Relaxed point defects in Cd2ZnTe2Se (Cmc21)

Each is one defect in a periodic cell, named by the atoms that it adds and removes. Nearby atoms may have rearranged, and its site needn't be the most stable one. Unless it was free, the lattice is the bulk crystal's, which may come from another functional.

One interstitial Ni atom (Cd24NiSe12Te24Zn12), relaxed in r2SCAN+rVV10 with the lattice free:
73
Lattice="-13.3372 0.064 -0.0092 -13.3272 0.055 14.2986 6.6184 11.3332 7.1513" pbc="T T T"
Zn -13.341 2.747 3.413
Cd -4.545 2.44 3.581
Cd -8.754 2.49 3.571
Te -11.251 1.421 4.328
Te -8.754 5.19 4.345
Te -4.589 5.157 4.328
Te -15.406 1.415 4.385
Se -6.669 1.13 4.493
Se 0.002 4.889 4.504
Zn -6.717 1.161 6.956
Zn -13.347 4.93 6.966
Zn -6.66 8.683 6.995
Cd -11.272 1.417 7.143
Cd -4.556 5.119 7.143
Cd -2.121 8.926 7.142
Cd -15.444 1.325 7.225
Cd -8.749 5.193 7.157
Cd 2.096 8.89 7.187
Te -4.594 2.406 7.912
Te -8.779 2.487 7.905
Te -11.257 6.242 7.91
Te -2.075 6.214 7.912
Te -8.746 10.024 7.913
Te -4.597 10.038 7.905
Se -13.364 2.745 8.095
Se -6.634 6.49 8.083
Se -0.017 10.256 8.062
Zn -6.648 6.492 10.545
Zn -0.057 10.277 10.531
Zn -13.344 2.754 10.569
Cd -17.911 2.494 10.721
Cd -8.774 2.502 10.721
Cd -15.42 6.281 10.724
Cd -11.263 6.267 10.735
Cd -8.773 10.05 10.739
Cd -4.612 10.044 10.718
Te -11.308 9.002 11.434
Te -15.419 1.379 11.453
Te -11.263 1.424 11.488
Te -17.916 5.21 11.482
Te -8.754 5.209 11.468
Te -2.128 8.94 11.466
Se -6.685 8.68 11.647
Se -20.037 1.219 11.661
Se -13.343 4.938 11.702
Zn -19.987 1.179 14.127
Zn -6.695 8.631 14.111
Zn -13.305 4.972 14.188
Cd -11.476 9.056 14.203
Cd -15.385 1.391 14.273
Cd -24.567 1.476 14.295
Cd -17.856 5.173 14.301
Cd -8.687 5.159 14.281
Cd -15.557 9.007 14.269
Te -11.147 6.301 15.041
Te -8.823 9.885 15.032
Te -22.06 2.519 15.053
Te -17.875 2.463 15.058
Te -15.391 6.307 15.067
Te -4.682 10.038 15.059
Se -13.32 2.758 15.249
Se -19.938 6.531 15.239
Se -13.513 10.391 15.216
Ni -10.363 8.378 16.468
Zn -20.003 6.559 17.708
Zn -13.487 10.385 17.676
Cd -15.422 6.3 17.886
Cd -11.232 6.284 17.903
Cd -8.804 9.983 17.906
Cd -17.991 10.111 17.868
Te -15.516 9.014 18.627
Te -11.433 9.055 18.639
Se -20.031 8.737 18.833
